Relaxed crystal structures

V2As (P4/nmm), relaxed in PBEsol:
{"group": "P4/nmm", "origin": 2, "cell": {"a": 3.511, "c": 6.6}, "sites": [["V", "2a", 0.75, 0.25, 0], ["V", "2c", 0.25, 0.25, 0.3478], ["As", "2c", 0.25, 0.25, 0.723]]}

TiV5As2 (P-4m2), relaxed in PBEsol:
{"group": "P-4m2", "cell": {"a": 4.729, "c": 4.699}, "sites": [["Ti", "1a", 0, 0, 0], ["V", "1d", 0, 0, 0.5], ["V", "4k", 0.2514, 0.5, 0.2522], ["As", "2g", 0, 0.5, 0.75]]}

V3FeAs2 (P-4m2), relaxed in PBEsol:
{"group": "P-4m2", "cell": {"a": 3.52, "c": 6.323}, "sites": [["V", "1a", 0, 0, 0], ["Fe", "1b", 0.5, 0.5, 0], ["V", "2g", 0, 0.5, 0.3339], ["As", "2g", 0, 0.5, 0.7256]]}

V6BAs2 (P-62m), relaxed in PBEsol:
{"group": "P-62m", "cell": {"a": 6.423, "c": 3.126}, "sites": [["V", "3f", 0.2386, 0, 0], ["V", "3g", 0.6307, 0, 0.5], ["As", "2c", "1/3", "2/3", 0], ["B", "1b", 0, 0, 0.5]]}
